Relaxed structures from a DFT study of an O vacancy near the interface of amorphous HfO2 on amorphous InGa3Zn2O8

They can include metastable forms and reference structures, such as a clean host or a free molecule. Learned potentials proposed many of the starting structures, and made any amorphous part.

A periodic cell (Ga30Hf40In10O159Zn20, charge +1, net moment 1 μB), relaxed in r2SCAN:
259
Lattice="11 0 0 0 11 0 0 0 25.96" pbc="T T T"
Ga 0.854 4.816 0.224
O 0.62 1.325 0.375
Ga 1.82 9.344 0.559
O 4.52 5.725 0.733
O 4.294 10.992 0.665
O 0.533 8.05 0.815
O 3.467 8.456 0.908
Zn 4.776 1.893 0.99
O 10.276 5.821 0.963
In 9.704 2.451 1.081
O 7.685 9.96 1.316
Zn 7.277 0.852 1.723
O 1.843 5.519 1.681
O 7.186 5.873 1.712
Zn 7.085 7.977 1.785
In 9.788 9.826 1.81
O 1.054 10.373 1.933
Ga 1.409 1.317 2.107
Zn 5.716 4.588 2.09
Ga 4.515 9.79 2.103
O 3.164 2.049 2.17
O 6.22 2.64 2.152
O 0.595 3.073 2.344
Ga 0.523 6.79 2.271
O 9.042 7.796 2.323
O 9.332 0.872 2.45
Ga 8.898 5.631 2.541
In 3.483 6.788 2.454
O 8.904 3.742 2.562
Zn 2.651 3.862 2.694
O 5.251 8.099 2.858
O 5.784 0.08 3.006
O 1.73 7.872 3.154
O 4.247 4.936 3.386
O 3.356 10.194 3.485
Zn 7.548 2.905 3.636
O 10.599 5.833 3.567
Zn 4.073 1.044 3.693
Ga 1.514 9.685 3.719
Ga 0.171 4.099 3.852
O 1.182 0.82 4.032
O 10.32 9.68 3.969
O 8.18 6.091 4.302
In 10.094 0.845 4.469
In 9.067 7.994 4.477
Ga 6.766 10.708 4.502
O 1.904 4.276 4.569
Ga 5.477 7.915 4.711
O 7.115 8.939 4.708
O 8.036 1.057 4.921
O 3.51 6.952 4.89
O 10.251 3.03 5.03
O 6.655 3.616 5.143
Ga 3.46 5.097 5.154
O 3.742 2.034 5.253
Ga 7.257 5.252 5.612
O 1.626 9.361 5.579
O 5.927 6.499 5.764
In 1.908 1.402 5.949
O 5.93 0.327 6.027
Ga 2.796 8.105 6.111
Zn 5.092 2.991 6.177
O 4.601 8.79 6.349
O 9.732 7.996 6.447
O 10.843 0.394 6.512
Zn 0.02 9.394 6.653
Ga 7.503 1.285 6.754
Ga 10.423 3.539 6.784
O 4.04 4.587 6.846
Ga 4.721 10.499 7.087
O 3.013 0.128 7.34
O 1.025 2.749 7.293
O 10.572 5.284 7.311
O 7.967 5.295 7.35
Zn 5.693 7.362 7.421
O 9.086 2.428 7.541
O 6.343 2.454 7.612
Ga 9.157 6.725 7.629
O 2.089 7.539 7.721
O 8.316 10.913 7.832
Ga 9.998 0.788 8.13
Zn 1.079 5.918 8.157
O 7.422 7.814 8.283
O 0.403 9.887 8.657
O 5.676 10.582 8.69
In 7.716 3.675 8.813
Ga 4.22 4.726 8.756
Ga 7.36 9.601 8.826
Ga 2.201 10.427 8.835
O 4.589 6.781 8.901
Zn 1.813 2.699 8.956
Zn 5.426 1.642 9.132
O 3.796 2.905 9.138
O 10.181 7.14 9.246
Ga 2.909 7.508 9.447
O 5.979 4.673 9.563
O 2.445 5.548 9.557
O 3.469 9.321 9.608
O 2.013 0.847 9.944
O 10.137 1.177 9.969
Ga 10.839 8.783 10.041
O 7.343 1.932 10.082
In 6.341 6.665 10.149
O 9.154 4.22 10.258
O 8.818 9.779 10.299
O 6.408 8.936 10.496
Ga 9.659 5.943 10.612
O 1.43 7.896 10.649
Ga 8.531 0.676 10.739
O 1.278 3.248 10.725
Ga 4.87 10.06 10.68
O 4.957 0.964 10.968
Zn 0.642 0.47 11.217
In 3.226 2.127 11.232
O 8.203 6.89 11.171
Ga 1.951 4.951 11.373
Ga 7.96 8.683 11.573
O 3.621 4.135 11.671
O 0.069 5.429 11.66
Zn 6.402 2.2 11.79
In 10.365 3.246 11.775
O 0.064 9.626 11.863
O 5.343 6.651 11.984
O 7.672 0.705 12.417
O 4.565 9.535 12.403
Ga 4.965 4.981 12.512
Ga 1.134 8.029 12.532
O 10.718 1.353 12.726
O 2.512 0.855 12.778
O 2.142 6.332 12.839
O 6.194 3.675 12.929
Zn 5.688 8.178 13.208
O 1.28 3.683 13.301
O 7.601 8.728 13.316
O 10.56 7.402 13.427
Zn 10.317 10.475 13.466
Zn 3.322 10.227 13.597
O 9.686 4.117 13.674
Hf 0.237 5.459 13.851
Hf 1.397 1.904 14.095
O 2.104 8.581 14.072
O 4.42 5.179 14.347
Hf 7.275 0.557 14.39
Zn 8.966 7.768 14.462
Hf 3.21 6.836 14.703
O 5.599 1.842 14.796
O 8.939 10.507 14.848
O 4.947 7.862 14.951
O 0.561 10.87 15.029
Hf 5.77 3.87 15.055
O 8.357 1.997 15.339
O 1.693 5.577 15.343
O 5.999 10.425 15.413
O 2.844 2.27 15.498
O 7.363 4.899 15.514
O 3.254 10.471 15.507
O 0.108 2.32 15.627
O 10.141 5.786 15.595
Hf 9.209 3.958 15.745
Hf 9.915 0.788 16.147
O 7.976 7.824 16.075
Hf 4.474 0.873 16.203
Hf 1.526 9.413 16.159
Hf 6.149 8.683 16.511
O 2.684 7.62 16.585
O 10.975 8.015 16.647
O 5.405 3.829 17.02
O 10.979 4.051 17.134
Hf 0.698 6.122 17.066
Hf 1.775 2.948 17.161
O 5.453 7.024 17.532
O 10.211 10.296 17.494
O 5.901 1.093 17.632
O 8.458 4.173 17.646
Hf 9.153 8.409 17.726
Hf 6.86 5.484 17.791
O 9.449 1.73 17.903
O 3.462 1.835 17.905
O 7.513 9.608 17.896
O 2.184 10.04 17.871
O 2.204 4.769 18.011
O 4.951 9.569 18.001
O 0.99 1.667 18.47
Hf 3.641 7.993 18.451
O 8.228 6.768 18.626
Hf 5.258 2.752 18.822
Hf 10.017 3.564 18.91
O 10.738 5.721 18.902
O 1.631 7.458 18.981
Hf 6.391 10.851 19.236
Hf 10.053 0.32 19.267
Hf 2.646 0.43 19.342
O 6.086 4.667 19.411
O 10.116 8.393 19.531
O 3.812 6.385 19.683
O 6.899 2.012 19.802
Hf 1.75 5.559 19.927
O 4.598 0.863 19.992
O 3.208 9.358 20.101
O 8.337 10.732 20.119
O 8.814 4.466 20.235
O 0.771 10.719 20.173
O 0.709 3.825 20.281
O 4.175 3.388 20.442
Hf 9.442 6.445 20.43
O 9.855 2 20.459
Hf 0.955 8.707 20.536
O 6.117 9.701 20.964
O 2.324 1.578 21.113
Hf 4.708 5.271 21.203
Hf 7.569 3.21 21.285
O 0.386 6.736 21.267
O 8.029 7.64 21.287
Hf 0.522 2.254 21.555
O 2.622 5.528 21.751
Hf 8.092 9.575 21.82
Hf 4.341 9.001 21.881
O 10.26 9.431 21.925
Hf 4.174 1.97 22.016
O 6.612 4.86 21.977
O 5.268 7.136 22.019
O 2.263 8.381 22.166
O 9.121 5.671 22.431
O 6.191 2.103 22.498
O 4.177 10.927 22.518
O 8.669 2.801 22.936
O 4.22 3.944 22.911
Hf 7.229 6.632 22.934
O 0.448 3.465 23.123
Hf 1.61 6.704 23.096
O 0.416 0.905 23.237
O 7.218 8.65 23.5
O 8.665 10.725 23.485
Hf 10.654 10.115 23.742
Hf 9.622 4.378 23.886
O 3.15 1.693 24.013
O 0.305 8.163 23.962
O 4.279 8.9 24.017
Hf 7.086 2.171 24.401
O 3.105 6.337 24.402
O 0.303 5.76 24.529
O 5.799 5.932 24.465
Hf 3.911 10.839 24.562
O 6.058 0.278 24.663
Hf 1.251 2.171 24.666
O 8.502 6.483 24.703
Hf 4.131 4.46 24.798
O 1.917 10.265 24.95
O 8.016 3.887 25.084
Hf 7.488 9.94 25.152
O 5.412 2.975 25.393
Hf 10.181 7.331 25.408
Hf 4.644 7.433 25.357
O 10.657 3.481 25.519
O 2.318 3.803 25.485
O 9.593 9.388 25.507
Zn 7.199 5.458 25.82
O 8.187 1.25 25.877
O 6.3 8.361 25.955

A periodic cell (Ga30Hf40In10O159Zn20), relaxed in r2SCAN:
259
Lattice="11 0 0 0 11 0 0 0 25.96" pbc="T T T"
O 6.311 8.365 0.007
Ga 0.88 4.802 0.24
O 0.612 1.291 0.354
Ga 1.825 9.306 0.542
O 4.511 5.71 0.748
O 4.277 10.981 0.653
O 0.63 7.936 0.755
O 3.477 8.442 0.907
Zn 4.757 1.88 0.984
O 10.269 5.779 0.964
In 9.672 2.465 1.054
O 7.68 9.946 1.344
Zn 7.259 0.845 1.712
O 1.837 5.497 1.713
O 7.181 5.867 1.684
Zn 7.105 7.955 1.784
In 9.787 9.85 1.793
O 1.027 10.335 1.891
Ga 1.38 1.31 2.088
O 6.207 2.625 2.131
Zn 5.708 4.581 2.092
Ga 4.513 9.768 2.076
O 3.144 2.031 2.152
O 0.572 3.064 2.327
Ga 0.493 6.769 2.276
O 9.106 7.797 2.26
O 9.327 0.883 2.422
Ga 8.895 5.596 2.497
In 3.453 6.787 2.462
O 8.864 3.717 2.559
Zn 2.655 3.838 2.704
O 5.245 8.088 2.838
O 5.748 0.072 2.969
O 1.674 7.87 3.156
O 4.241 4.934 3.385
O 3.336 10.155 3.444
Zn 7.526 2.84 3.631
O 10.562 5.804 3.569
Zn 4.009 0.997 3.685
Ga 1.484 9.69 3.692
Ga 0.168 4.082 3.855
O 10.306 9.686 3.936
O 1.172 0.795 3.993
O 8.107 6.152 4.181
In 10.073 0.842 4.434
In 9.083 7.994 4.427
O 1.894 4.285 4.544
Ga 6.735 10.682 4.45
Ga 5.46 7.94 4.687
O 7.118 8.925 4.654
O 7.985 1.047 4.843
O 3.46 6.974 4.834
O 10.26 2.975 4.999
O 6.558 3.622 5.064
Ga 3.426 5.132 5.138
O 3.648 1.992 5.227
Ga 7.169 5.275 5.433
O 1.653 9.423 5.553
O 5.842 6.489 5.703
O 5.877 0.279 5.964
In 1.859 1.313 5.987
Zn 4.986 2.985 6.109
Ga 2.789 8.13 6.074
O 4.593 8.782 6.315
O 10.825 0.338 6.423
O 9.744 7.988 6.388
Ga 7.448 1.212 6.695
Zn 0.068 9.337 6.654
Ga 10.365 3.488 6.77
O 3.993 4.599 6.809
O 7.971 5.303 7.097
O 10.594 5.27 7.05
Ga 4.739 10.462 7.122
O 0.938 2.655 7.338
O 3.04 0.131 7.389
O 8.966 2.357 7.395
Zn 5.675 7.316 7.398
O 6.23 2.375 7.499
Ga 9.171 6.671 7.527
O 2.051 7.538 7.644
O 8.298 10.804 7.673
Ga 9.921 0.71 7.998
Zn 0.964 5.948 8.109
O 7.423 7.73 8.19
In 7.471 3.808 8.476
O 0.482 9.839 8.589
Ga 4.067 4.736 8.735
O 5.767 10.512 8.657
Ga 7.491 9.518 8.808
O 4.524 6.844 8.879
Ga 2.219 10.468 8.907
Zn 5.445 1.666 9.11
Zn 1.627 2.661 9.056
O 3.707 2.902 9.076
O 10.295 6.955 9.098
O 5.864 4.762 9.373
Ga 2.852 7.546 9.377
O 2.354 5.56 9.476
O 9.223 4.21 9.575
O 3.498 9.329 9.58
O 10.184 1.189 9.71
Ga 10.805 8.717 9.923
O 9.031 9.35 10.042
O 1.981 0.826 10.072
O 7.269 2.3 10.06
In 6.287 6.675 10.128
Ga 9.041 2.462 10.494
Ga 9.682 5.744 10.458
O 6.519 8.901 10.46
O 1.399 7.902 10.589
Ga 4.972 10.046 10.615
O 4.968 0.938 10.824
O 1.329 3.251 10.852
O 8.227 6.697 11.017
Zn 0.4 0.497 11.135
In 3.291 2.22 11.165
Ga 1.9 5.013 11.34
Ga 8.136 8.542 11.439
O 3.639 4.287 11.555
O 10.985 5.395 11.681
Zn 6.391 2.088 11.848
O 0.045 9.628 11.817
O 5.46 6.594 12.022
In 10.486 3.062 12.35
O 4.59 9.47 12.318
Ga 1.152 8.128 12.495
O 7.41 0.72 12.645
Ga 4.984 4.948 12.569
O 2.07 6.387 12.783
O 0.27 1.159 13.024
O 3.142 1.21 12.965
O 5.907 3.471 13.133
Zn 5.799 8.198 13.158
O 7.72 8.618 13.16
O 1.198 3.731 13.521
O 10.617 7.539 13.505
Zn 3.494 10.341 13.539
Zn 10.347 10.444 13.47
O 9.581 4.295 13.8
Hf 0.158 5.598 13.895
O 2.228 8.672 13.996
Hf 1.874 2.012 14.237
O 4.286 5.239 14.304
Hf 7.303 0.703 14.516
Zn 9.053 8.131 14.486
Hf 3.213 6.911 14.627
O 5.024 7.84 14.906
O 8.894 10.51 14.866
O 5.624 1.759 15.203
O 0.314 10.392 15.154
O 8.665 2.08 15.341
Hf 5.215 3.714 15.266
O 1.637 5.778 15.304
O 6.063 10.305 15.382
O 3.038 10.864 15.368
O 3.154 2.958 15.564
Hf 8.873 4.134 15.71
O 6.994 4.812 15.661
O 10.066 5.833 15.706
O 0.785 1.774 15.928
O 8.069 7.87 16.084
Hf 10.052 0.73 16.153
Hf 1.603 9.353 16.158
Hf 4.653 0.416 16.469
Hf 6.208 8.571 16.465
O 2.821 7.656 16.565
O 0.036 8.012 16.803
O 0.027 3.92 17.024
Hf 0.639 6.058 17.056
Hf 1.903 2.924 17.271
O 5.273 3.898 17.282
O 5.484 7.044 17.632
O 4.797 9.65 17.645
O 10.009 10.294 17.604
O 8.444 4.182 17.704
O 6.085 1.066 17.779
Hf 9.146 8.383 17.806
O 3.535 1.67 17.899
O 9.597 1.737 17.922
Hf 6.786 5.41 17.893
O 2.167 10.082 17.878
O 2.189 4.808 18.019
O 7.397 9.47 18.057
Hf 3.666 7.974 18.453
O 1.089 1.712 18.735
O 8.214 6.72 18.673
Hf 5.298 2.676 18.925
Hf 10.082 3.554 18.863
O 10.754 5.68 18.896
O 1.696 7.471 19.036
Hf 10.165 0.369 19.309
Hf 2.689 0.396 19.403
Hf 6.565 10.885 19.379
O 6.169 4.572 19.588
O 10.131 8.314 19.601
O 3.863 6.33 19.688
O 6.988 1.977 19.909
Hf 1.798 5.567 19.938
O 4.67 0.845 20.056
O 3.393 9.336 20.069
O 8.876 4.428 20.24
O 0.838 10.645 20.217
O 8.461 10.727 20.193
O 0.753 3.859 20.316
Hf 9.458 6.393 20.44
O 9.883 2.023 20.513
O 4.15 3.355 20.473
Hf 0.939 8.658 20.572
O 6.208 9.695 21.041
O 2.372 1.519 21.199
Hf 4.739 5.236 21.241
Hf 7.636 3.237 21.322
O 0.409 6.687 21.297
O 8.077 7.609 21.335
Hf 0.584 2.287 21.546
O 2.666 5.524 21.773
Hf 4.401 8.973 21.888
Hf 8.182 9.54 21.878
O 5.316 7.114 22.031
O 10.318 9.405 21.975
Hf 4.208 1.945 22.061
O 6.631 4.835 22.08
O 2.308 8.357 22.148
O 9.14 5.614 22.44
O 6.219 2.092 22.533
O 4.213 10.894 22.537
O 4.233 3.922 22.939
O 8.68 2.793 23.002
Hf 7.268 6.607 22.958
O 0.474 3.466 23.141
Hf 1.639 6.687 23.107
O 0.441 0.907 23.243
O 8.724 10.707 23.527
O 7.292 8.625 23.551
Hf 10.722 10.113 23.785
Hf 9.645 4.366 23.928
O 3.179 1.664 24.049
O 0.323 8.138 23.968
O 4.299 8.864 24.027
Hf 7.098 2.151 24.417
O 3.13 6.319 24.417
O 0.334 5.743 24.549
O 5.82 5.916 24.494
Hf 3.921 10.802 24.564
O 6.068 0.253 24.671
Hf 1.269 2.16 24.667
O 8.541 6.398 24.711
Hf 4.144 4.449 24.822
O 1.907 10.223 24.927
O 8.086 3.81 25.199
Hf 7.518 9.946 25.176
O 5.434 2.97 25.405
Hf 10.2 7.313 25.419
Hf 4.67 7.412 25.376
O 10.701 3.461 25.531
O 2.345 3.784 25.511
O 9.64 9.373 25.549
Zn 7.209 5.394 25.815
O 8.193 1.178 25.874

A periodic cell (Ga30Hf40In10O159Zn20), relaxed in r2SCAN:
259
Lattice="11 0 0 0 11 0 0 0 25.96" pbc="T T T"
O 6.324 8.342 0.006
Ga 0.876 4.795 0.233
O 0.615 1.281 0.355
Ga 1.829 9.306 0.557
O 4.519 5.705 0.747
O 4.285 10.97 0.663
O 0.605 7.959 0.78
O 3.481 8.437 0.915
Zn 4.766 1.869 1.003
O 10.279 5.786 0.957
In 9.684 2.448 1.071
O 7.681 9.937 1.339
Zn 7.269 0.837 1.732
O 1.845 5.489 1.7
O 7.178 5.859 1.717
Zn 7.084 7.956 1.802
In 9.778 9.832 1.808
O 1.03 10.334 1.912
Ga 1.378 1.293 2.099
Zn 5.714 4.568 2.118
Ga 4.508 9.767 2.104
O 3.141 2.016 2.164
O 6.214 2.617 2.151
O 0.572 3.046 2.324
Ga 0.507 6.753 2.276
O 9.064 7.772 2.304
O 9.317 0.873 2.447
In 3.466 6.773 2.469
O 8.88 3.724 2.559
Ga 8.885 5.609 2.551
Zn 2.642 3.829 2.693
O 5.238 8.08 2.868
O 5.754 0.065 2.985
O 1.695 7.856 3.154
O 4.228 4.916 3.387
O 3.33 10.165 3.47
Zn 7.55 2.863 3.648
O 10.575 5.789 3.562
Zn 4.028 1.009 3.703
Ga 1.482 9.673 3.71
Ga 0.144 4.057 3.85
O 10.283 9.68 3.941
O 1.147 0.787 4.017
O 8.142 6.097 4.29
In 10.053 0.802 4.485
O 1.879 4.243 4.54
In 9.047 7.993 4.456
Ga 6.724 10.701 4.492
Ga 5.449 7.922 4.729
O 7.094 8.938 4.684
O 7.981 1.061 4.894
O 3.47 6.941 4.866
O 10.225 2.947 4.99
O 6.584 3.633 5.081
Ga 3.412 5.091 5.142
O 3.675 2.007 5.247
Ga 7.196 5.251 5.585
O 1.588 9.367 5.556
O 5.882 6.504 5.772
O 5.838 0.345 5.966
In 1.839 1.383 5.952
Zn 5.038 2.983 6.139
Ga 2.755 8.101 6.081
O 4.554 8.796 6.322
O 9.765 7.977 6.376
O 10.787 0.371 6.537
Ga 7.435 1.274 6.74
Ga 10.354 3.483 6.749
Zn 0.024 9.367 6.708
O 3.995 4.57 6.807
O 10.543 5.253 7.021
Ga 4.616 10.523 7.038
O 2.897 0.11 7.329
O 0.973 2.739 7.273
O 7.92 5.282 7.311
O 9.024 2.4 7.536
Ga 9.091 6.729 7.531
Zn 5.708 7.362 7.456
O 6.296 2.478 7.561
O 1.974 7.561 7.651
O 8.222 10.89 7.748
Zn 0.912 5.934 8.091
O 7.465 7.885 8.123
Ga 9.879 0.707 8.162
O 5.571 10.686 8.601
Ga 4.14 4.77 8.718
O 0.275 9.865 8.709
In 7.644 3.712 8.789
O 4.465 6.762 8.821
Ga 7.175 9.612 8.831
Ga 2.067 10.457 8.854
Zn 1.706 2.792 8.95
O 10.263 6.881 9.031
Zn 5.354 1.666 9.086
O 3.724 2.942 9.085
Ga 2.803 7.522 9.362
O 5.912 4.73 9.495
O 2.32 5.555 9.477
O 3.347 9.346 9.551
O 1.922 0.922 9.917
O 9.996 1.196 10.003
O 7.141 2.107 10.115
Ga 10.739 8.601 10.077
O 9.188 4.117 10.19
In 6.191 6.694 10.209
O 6.08 8.771 10.229
O 8.196 10.113 10.321
Ga 9.617 5.867 10.476
O 1.397 7.897 10.619
Ga 4.776 10.013 10.636
Ga 8.318 0.855 10.745
O 1.235 3.32 10.739
O 4.869 0.938 10.905
O 8.134 6.79 10.955
In 3.202 2.219 11.136
Zn 0.525 0.58 11.171
Ga 1.89 5.075 11.357
Ga 8.652 8.576 11.38
O 3.579 4.25 11.586
O 10.983 5.51 11.649
Zn 6.182 2.21 11.84
In 10.361 3.313 11.828
O 5.339 6.631 12.09
O 0.443 9.879 12.07
O 4.554 9.568 12.403
O 7.702 1.052 12.511
Ga 1.193 8.191 12.53
Ga 4.893 4.982 12.597
O 2.107 6.466 12.781
O 2.793 1.166 12.901
O 10.929 1.529 12.854
O 7.776 8.767 12.978
O 5.854 3.515 13.141
Zn 5.876 8.286 13.068
O 1.246 3.932 13.303
O 10.613 7.594 13.49
Zn 10.47 10.635 13.5
O 9.569 4.235 13.616
Zn 3.359 10.378 13.576
Hf 0.133 5.641 13.838
Hf 1.677 2.24 14.108
O 2.213 8.679 14.095
O 4.245 5.231 14.345
Hf 7.348 0.725 14.429
Zn 9.018 8.285 14.39
Hf 3.246 6.952 14.64
O 8.945 10.566 14.798
O 5.084 7.87 14.857
O 5.638 1.733 15.096
O 0.399 10.54 15.184
Hf 5.164 3.694 15.254
O 1.62 5.808 15.263
O 8.574 2.065 15.356
O 6.2 10.328 15.37
O 3.099 2.942 15.47
O 3.125 10.743 15.462
Hf 8.793 4.146 15.56
O 6.946 4.826 15.57
O 10.056 5.75 15.632
O 0.676 1.939 15.813
O 8.112 7.906 16.022
Hf 10.046 0.775 16.168
Hf 1.6 9.342 16.168
Hf 4.723 0.403 16.445
Hf 6.239 8.555 16.431
O 2.854 7.651 16.571
O 0.035 7.976 16.767
Hf 0.639 6.011 17.016
O 0.073 3.933 17.061
Hf 1.919 2.913 17.227
O 5.285 3.868 17.248
O 8.463 4.191 17.579
O 5.516 7.035 17.601
O 4.867 9.656 17.644
O 10.059 10.295 17.573
O 6.137 1.078 17.763
Hf 9.172 8.373 17.779
O 3.571 1.659 17.851
O 9.579 1.734 17.926
Hf 6.801 5.404 17.866
O 2.212 9.99 17.916
O 2.224 4.799 17.982
O 7.442 9.464 18.041
Hf 3.681 7.993 18.449
O 1.111 1.635 18.625
O 8.232 6.714 18.632
Hf 10.07 3.56 18.827
Hf 5.317 2.664 18.914
O 10.766 5.692 18.887
O 1.714 7.472 19.045
Hf 10.181 0.351 19.303
Hf 2.713 0.378 19.372
Hf 6.583 10.868 19.356
O 6.168 4.577 19.547
O 10.138 8.321 19.587
O 3.876 6.327 19.666
O 7.001 1.975 19.915
Hf 1.808 5.561 19.905
O 4.686 0.838 20.027
O 3.434 9.337 20.076
O 8.85 4.428 20.182
O 0.855 10.642 20.212
O 8.475 10.72 20.186
O 0.771 3.828 20.253
Hf 9.464 6.386 20.422
O 9.913 2.017 20.491
O 4.173 3.347 20.465
Hf 0.945 8.651 20.568
O 6.224 9.692 21.032
O 2.383 1.523 21.161
Hf 4.738 5.233 21.221
Hf 7.651 3.231 21.328
O 0.407 6.678 21.288
O 8.089 7.599 21.328
Hf 0.599 2.289 21.539
O 2.665 5.511 21.747
Hf 4.419 8.973 21.891
Hf 8.191 9.533 21.873
O 5.322 7.106 22.025
O 10.328 9.397 21.974
Hf 4.215 1.942 22.056
O 6.628 4.828 22.053
O 2.32 8.345 22.138
O 9.131 5.575 22.41
O 6.224 2.094 22.534
O 4.226 10.895 22.537
O 4.232 3.917 22.934
Hf 7.266 6.595 22.948
O 8.693 2.775 23
O 0.482 3.464 23.131
Hf 1.648 6.676 23.094
O 0.451 0.899 23.233
O 7.29 8.615 23.541
O 8.731 10.694 23.527
Hf 10.73 10.107 23.785
Hf 9.642 4.362 23.926
O 3.177 1.658 24.039
O 0.345 8.134 23.971
O 4.304 8.863 24.032
Hf 7.099 2.147 24.425
O 3.138 6.311 24.404
O 0.337 5.735 24.535
O 5.83 5.908 24.494
Hf 3.928 10.8 24.57
O 6.075 0.244 24.674
Hf 1.269 2.152 24.666
O 8.554 6.391 24.692
Hf 4.15 4.44 24.82
O 1.914 10.222 24.939
O 8.064 3.826 25.174
Hf 7.521 9.931 25.174
O 5.428 2.954 25.412
Hf 10.212 7.305 25.412
Hf 4.671 7.405 25.378
O 10.694 3.451 25.529
O 2.344 3.778 25.503
O 9.639 9.361 25.547
Zn 7.222 5.414 25.836
O 8.197 1.186 25.883
